Relaxed structures: Cmc21 Ca3Ti2O7(110) on Pmc21 InGaN2(010) [wurtzite (10-10)]

1 cell of Ca3Ti2O7(110) on 3 of InGaN2(010), with [001] along [001]; the film is strained by +0.3% and −0.5% in the plane and +0.3% along its normal. The learned potential PET-MAD placed the film on the substrate, for up to three pairs of terminations. DFT then relaxed up to 6 Å on each side of the interface, with the rest of the substrate held and the rest of the film rigid, and the same atoms of each slab alone.

The interface (24 Ca, 24 Ga, 24 In, 48 N, 56 O and 16 Ti atoms), relaxed in r2SCAN+rVV10:
192
Lattice="0 5.4497 0 -10.0234 0 0 0 0 57.6" pbc="T T F"
N -10.022 3.218 6.956
N -6.681 3.218 6.956
N -3.34 3.218 6.956
In -6.683 5.247 7.182
In -3.342 5.247 7.182
In -0.001 5.247 7.182
Ga -8.351 2.714 7.794
Ga -5.01 2.714 7.794
Ga -1.669 2.714 7.794
N -8.354 0.776 7.996
N -5.013 0.776 7.996
N -1.672 0.776 7.996
N -8.353 3.503 9.647
N -5.012 3.503 9.647
N -1.671 3.503 9.647
Ga -8.353 5.433 9.819
Ga -5.011 5.433 9.819
Ga -1.67 5.433 9.819
N -6.682 0.567 10.672
N -3.341 0.567 10.672
N 0 0.567 10.672
In -6.682 2.741 10.717
In -3.341 2.741 10.717
In 0 2.741 10.717
N -6.682 3.278 12.819
N -3.341 3.278 12.819
N 0 3.278 12.819
In -6.682 5.449 12.753
In -3.341 5.449 12.753
In 0 5.449 12.753
Ga -8.353 2.717 13.728
Ga -5.012 2.717 13.728
Ga -1.671 2.717 13.728
N -8.353 0.774 13.827
N -5.012 0.774 13.827
N -1.671 0.774 13.827
N -8.353 3.499 15.505
N -5.012 3.499 15.505
N -1.671 3.499 15.505
Ga -8.353 5.442 15.603
Ga -5.012 5.442 15.603
Ga -1.671 5.442 15.603
N -6.682 0.553 16.512
N -3.341 0.553 16.512
N 0 0.553 16.512
In -6.682 2.724 16.578
In -3.341 2.724 16.578
In 0 2.724 16.578
In -6.682 5.449 18.602
In -3.341 5.449 18.602
In 0 5.449 18.602
N -6.682 3.278 18.668
N -3.341 3.278 18.668
N 0 3.278 18.668
Ga -8.353 2.717 19.576
Ga -5.012 2.717 19.576
Ga -1.671 2.717 19.576
N -8.353 0.774 19.675
N -5.012 0.774 19.675
N -1.671 0.774 19.675
N -8.353 3.499 21.353
N -5.012 3.499 21.353
N -1.671 3.499 21.353
Ga -8.353 5.442 21.452
Ga -5.012 5.442 21.452
Ga -1.671 5.442 21.452
N -6.682 0.553 22.361
N -3.341 0.553 22.361
N 0 0.553 22.361
In -6.682 2.724 22.427
In -3.341 2.724 22.427
In 0 2.724 22.427
In -3.324 0.015 24.441
In -10.008 0.013 24.468
N -9.973 3.29 24.511
N -6.727 3.276 24.504
N -3.322 3.296 24.518
In -6.735 5.447 24.459
Ga -5.049 2.729 25.338
N -5.025 0.792 25.445
Ga -1.605 2.752 25.385
N -1.666 0.814 25.516
Ga -8.352 2.691 25.49
N -8.371 0.745 25.606
N -5.08 3.508 27.108
Ga -5.024 0.002 27.201
N -1.549 3.573 27.163
Ga -1.661 0.074 27.318
N -8.317 3.431 27.315
Ga -8.396 5.394 27.447
In -3.306 2.695 27.866
N -6.673 0.392 28.223
N -3.398 0.616 28.23
In -6.608 2.494 28.236
N -0.054 0.537 28.367
In -10.011 2.67 28.352
O -3.453 3.757 29.72
Ca -5.31 5.136 30.052
O -5.582 2.211 30.264
Ca -1.731 5.124 30.319
O -9.78 3.587 30.397
O -1.829 1.918 30.646
Ti -3.734 2.292 30.749
Ti -0.235 2.262 31.605
O -3.846 0.477 31.664
Ca -8.543 4.987 31.955
O -6.284 4.723 32.173
O -8.496 1.911 32.275
O -3.993 3.148 32.311
O -0.674 0.385 32.419
Ca -6.259 2.334 32.514
O -0.861 3.159 33.026
Ti -4.562 4.897 33.09
Ca -2.709 1.857 33.682
O -2.822 4.961 34.017
O -5.138 0.969 34.1
Ti -0.871 4.898 34.063
O -8.959 4.689 34.237
Ca -9.227 2.34 34.552
O -5.255 3.715 34.561
O -0.919 0.959 35.243
Ca -6.957 5.066 35.27
O -7.226 2.026 35.511
Ti -5.303 2.162 35.678
O -1.06 3.687 35.679
O -3.346 2.209 35.816
Ca -3.45 4.661 36.225
Ti -1.597 2.161 36.719
O -5.324 0.545 36.873
Ca -9.996 5.062 37.219
O -5.429 3.27 37.259
O -7.756 4.752 37.437
O -9.897 1.999 37.568
O -2.198 0.547 37.744
Ca -7.646 2.337 37.79
O -2.302 3.274 38.133
Ti -6.024 4.886 38.287
Ca -4.159 1.936 38.782
O -4.276 4.937 39.187
O -6.579 0.947 39.336
Ti -2.317 4.89 39.328
O -0.404 4.726 39.5
Ca -0.665 2.346 39.745
O -6.687 3.67 39.713
O -2.384 0.963 40.495
Ca -8.394 5.062 40.48
O -8.666 2.026 40.727
Ti -6.743 2.162 40.894
O -2.5 3.687 40.895
O -4.785 2.209 41.033
Ca -4.889 4.661 41.441
Ti -3.037 2.161 41.935
O -6.764 0.545 42.089
Ca -1.413 5.062 42.435
O -6.869 3.27 42.475
O -9.196 4.752 42.654
O -1.314 1.999 42.784
O -3.638 0.547 42.96
Ca -9.086 2.337 43.006
O -3.742 3.274 43.35
Ti -7.464 4.886 43.503
Ca -5.599 1.936 43.998
O -5.716 4.937 44.403
Ti -3.757 4.89 44.544
O -8.019 0.947 44.552
O -1.844 4.726 44.716
O -8.127 3.67 44.929
Ca -2.105 2.346 44.962
O -3.816 0.952 45.722
Ca -9.847 5.052 45.73
O -0.111 1.962 45.932
Ti -8.196 2.2 46.116
O -6.234 2.232 46.199
O -3.895 3.678 46.151
Ca -6.356 4.654 46.594
Ti -4.548 2.195 47.15
O -8.176 0.524 47.263
O -8.407 3.275 47.618
Ca -2.953 5.037 47.885
O -5.163 0.501 48.095
Ca -0.572 2.364 48.119
O -0.622 4.702 48.074
O -2.821 1.98 48.161
O -5.27 3.241 48.521
Ti -8.909 5.172 48.733
Ca -7.249 2.323 49.369
O -9.316 1.218 49.602
O -7.363 4.6 49.748
Ti -5.483 5.18 49.738
Ca -3.804 2.406 50.143
O -3.779 4.669 50.181
O -5.655 1.263 50.646

The strained slab of Cmc21 Ca3Ti2O7(110) alone (24 Ca, 56 O and 16 Ti atoms), relaxed in r2SCAN+rVV10:
96
Lattice="0 5.4497 0 -10.0234 0 0 0 0 34.56" pbc="T T F"
O -3.377 4.018 6.745
O -5.251 1.968 7.206
Ca -5.225 5.159 7.241
O -1.685 1.88 7.646
Ti -3.555 2.486 7.646
O -9.776 3.972 7.793
Ca -1.808 5.069 8.053
Ti -0.142 2.471 8.656
O -3.783 0.552 8.88
O -6.231 4.73 9.216
O -8.424 2.016 9.318
O -3.879 3.259 9.287
Ca -8.487 5.104 9.278
Ca -6.091 2.331 9.499
O -0.633 0.587 9.789
O -0.877 3.282 10.124
Ti -4.512 4.942 10.245
Ca -2.695 1.94 10.792
O -5.175 0.975 11.24
O -2.819 4.99 11.191
Ti -0.852 4.947 11.29
O -8.939 4.706 11.476
Ca -9.232 2.335 11.657
O -5.232 3.697 11.659
O -0.912 0.982 12.472
Ca -6.928 5.051 12.466
O -7.232 2.041 12.677
Ti -5.309 2.176 12.844
O -1.066 3.702 12.845
O -3.351 2.224 12.982
Ca -3.455 4.676 13.391
Ti -1.603 2.176 13.885
O -5.33 0.56 14.039
O -5.435 3.284 14.425
Ca -10.002 5.077 14.385
O -7.762 4.767 14.603
O -9.903 2.014 14.734
O -2.204 0.562 14.91
Ca -7.652 2.352 14.956
O -2.308 3.289 15.3
Ti -6.03 4.901 15.453
Ca -4.165 1.95 15.948
O -4.282 4.952 16.353
O -6.585 0.961 16.502
Ti -2.323 4.904 16.494
O -0.41 4.741 16.666
Ca -0.671 2.361 16.911
O -6.693 3.685 16.879
Ca -8.399 5.077 17.646
O -2.39 0.978 17.661
O -8.672 2.041 17.893
Ti -6.749 2.176 18.06
O -2.506 3.702 18.061
O -4.791 2.224 18.199
Ca -4.895 4.676 18.607
Ti -3.043 2.176 19.102
O -6.77 0.56 19.255
O -6.875 3.284 19.641
Ca -1.419 5.077 19.601
O -9.202 4.767 19.82
O -1.319 2.014 19.95
O -3.644 0.562 20.126
Ca -9.092 2.352 20.172
O -3.748 3.289 20.516
Ti -7.47 4.901 20.669
Ca -5.605 1.95 21.164
O -5.721 4.952 21.569
O -8.025 0.961 21.718
Ti -3.763 4.904 21.71
O -1.85 4.741 21.882
Ca -2.111 2.361 22.128
O -8.133 3.685 22.095
O -3.822 0.967 22.888
Ca -9.852 5.066 22.896
O -0.116 1.977 23.098
Ti -8.202 2.215 23.282
O -3.901 3.693 23.316
O -6.24 2.247 23.365
Ca -6.362 4.669 23.76
Ti -4.554 2.21 24.316
O -8.182 0.539 24.429
O -8.413 3.29 24.784
Ca -2.959 5.052 25.051
O -0.628 4.717 25.24
O -5.169 0.516 25.261
O -2.827 1.994 25.327
Ca -0.577 2.379 25.285
O -5.276 3.256 25.687
Ti -8.915 5.187 25.899
Ca -7.255 2.338 26.535
O -9.322 1.233 26.768
O -7.369 4.614 26.915
Ti -5.489 5.195 26.904
Ca -3.81 2.421 27.309
O -3.785 4.684 27.347
O -5.661 1.278 27.812

The interface (24 Ca, 24 Ga, 24 In, 48 N, 56 O and 16 Ti atoms), relaxed in r2SCAN+rVV10:
192
Lattice="0 5.4497 0 -10.0234 0 0 0 0 57.6" pbc="T T F"
N -8.353 3.511 6.917
N -5.012 3.511 6.917
N -1.671 3.511 6.917
Ga -8.356 5.277 7.283
Ga -5.015 5.277 7.283
Ga -1.673 5.277 7.283
N -6.685 0.595 7.866
N -3.344 0.595 7.866
N -0.003 0.595 7.866
In -6.681 2.744 7.864
In -3.34 2.744 7.864
In 0.001 2.744 7.864
N -6.684 3.261 10.028
N -3.343 3.261 10.028
N -0.002 3.261 10.028
In -6.685 5.421 10.018
In -3.344 5.421 10.018
In -0.003 5.421 10.018
Ga -8.354 2.728 10.93
Ga -5.013 2.728 10.93
Ga -1.671 2.728 10.93
N -8.355 0.78 11.04
N -5.014 0.78 11.04
N -1.673 0.78 11.04
N -8.353 3.499 12.719
N -5.012 3.499 12.719
N -1.671 3.499 12.719
Ga -8.353 5.442 12.818
Ga -5.012 5.442 12.818
Ga -1.671 5.442 12.818
N -6.682 0.553 13.726
N -3.341 0.553 13.726
N 0 0.553 13.726
In -6.682 2.724 13.792
In -3.341 2.724 13.792
In 0 2.724 13.792
In -6.682 5.449 15.816
In -3.341 5.449 15.816
In 0 5.449 15.816
N -6.682 3.278 15.882
N -3.341 3.278 15.882
N 0 3.278 15.882
Ga -8.353 2.717 16.791
Ga -5.012 2.717 16.791
Ga -1.671 2.717 16.791
N -8.353 0.774 16.89
N -5.012 0.774 16.89
N -1.671 0.774 16.89
N -8.353 3.499 18.567
N -5.012 3.499 18.567
N -1.671 3.499 18.567
Ga -8.353 5.442 18.666
Ga -5.012 5.442 18.666
Ga -1.671 5.442 18.666
N -6.682 0.553 19.575
N -3.341 0.553 19.575
N 0 0.553 19.575
In -6.682 2.724 19.641
In -3.341 2.724 19.641
In 0 2.724 19.641
N -6.682 3.278 21.73
N -3.341 3.278 21.73
N 0 3.278 21.73
In -6.682 5.449 21.665
In -3.341 5.449 21.665
In 0 5.449 21.665
Ga -8.353 2.717 22.639
Ga -5.012 2.717 22.639
Ga -1.671 2.717 22.639
N -8.353 0.774 22.738
N -5.012 0.774 22.738
N -1.671 0.774 22.738
N -8.297 3.501 24.421
N -5.07 3.496 24.407
N -1.644 3.507 24.407
Ga -8.333 5.449 24.533
Ga -5.065 5.436 24.52
Ga -1.651 5.447 24.495
N -3.342 0.557 25.312
N -0.003 0.572 25.433
In -3.365 2.712 25.371
N -6.708 0.521 25.508
In -9.973 2.747 25.453
In -6.674 2.698 25.591
N -3.386 3.266 27.436
In -3.314 5.447 27.351
N -9.909 3.35 27.548
In -0.01 0.102 27.551
N -6.62 3.176 27.75
In -6.782 5.365 27.688
Ga -1.64 2.739 28.104
N -4.984 0.526 28.508
Ga -4.899 2.403 28.465
N -1.77 0.893 28.626
Ga -8.319 2.635 28.572
N -8.435 0.741 28.822
O -1.806 3.704 29.732
Ca -3.811 4.823 30.215
O -4.134 2.489 30.267
O -8.274 3.481 30.365
Ca -0.217 5.044 30.587
Ti -2.193 2.166 30.694
O -0.359 1.861 30.956
Ti -8.655 2.174 31.64
O -2.445 0.446 31.681
Ca -6.982 4.899 32.004
O -6.903 1.854 32.316
O -2.47 3.115 32.273
O -4.777 4.654 32.344
O -9.069 0.324 32.491
Ca -4.674 2.232 32.541
O -9.238 3.121 33.056
Ti -2.997 4.808 33.167
Ca -1.138 1.841 33.655
O -1.228 4.904 34.01
Ti -9.286 4.842 34.136
O -3.535 0.923 34.157
O -7.371 4.64 34.313
Ca -7.628 2.276 34.593
O -3.63 3.669 34.632
O -9.353 0.901 35.29
Ca -5.361 5.01 35.302
O -5.628 1.964 35.553
Ti -3.705 2.099 35.719
O -9.486 3.625 35.721
O -1.748 2.147 35.858
Ca -1.852 4.599 36.267
Ti 0.001 2.099 36.761
O -3.726 0.483 36.914
O -3.831 3.207 37.3
Ca -8.399 5 37.26
O -6.158 4.69 37.479
O -8.299 1.937 37.609
O -0.6 0.485 37.786
Ca -6.048 2.275 37.831
O -0.705 3.212 38.175
Ti -4.426 4.824 38.328
Ca -2.561 1.873 38.823
O -2.678 4.875 39.228
O -4.981 0.884 39.377
Ti -0.719 4.827 39.37
O -8.829 4.664 39.541
Ca -9.09 2.284 39.787
O -5.089 3.608 39.754
O -0.786 0.901 40.537
Ca -6.796 5 40.521
O -7.068 1.964 40.769
Ti -5.145 2.099 40.935
O -0.902 3.625 40.937
O -3.188 2.147 41.074
Ca -3.291 4.599 41.483
Ti -1.439 2.099 41.977
O -5.166 0.483 42.13
O -5.271 3.207 42.517
Ca -9.838 5 42.476
O -7.598 4.69 42.695
O -9.739 1.937 42.825
O -2.04 0.485 43.002
Ca -7.488 2.275 43.047
O -2.144 3.212 43.391
Ti -5.866 4.824 43.545
Ca -4.001 1.873 44.04
O -4.118 4.875 44.445
O -6.421 0.884 44.594
Ti -2.159 4.827 44.586
O -0.246 4.664 44.757
Ca -0.507 2.284 45.003
O -6.529 3.608 44.971
O -2.218 0.89 45.763
Ca -8.249 4.989 45.772
O -8.536 1.9 45.973
Ti -6.598 2.138 46.158
O -4.636 2.17 46.24
O -2.297 3.616 46.192
Ca -4.758 4.592 46.636
Ti -2.95 2.133 47.191
O -6.578 0.462 47.304
O -6.809 3.213 47.66
Ca -1.355 4.975 47.927
O -3.565 0.439 48.137
O -9.048 4.64 48.116
O -1.223 1.917 48.203
Ca -8.997 2.302 48.161
O -3.672 3.179 48.562
Ti -7.311 5.11 48.775
Ca -5.651 2.261 49.41
O -7.718 1.156 49.644
O -5.765 4.537 49.79
Ti -3.885 5.118 49.779
Ca -2.206 2.344 50.185
O -2.181 4.607 50.222
O -4.057 1.201 50.687
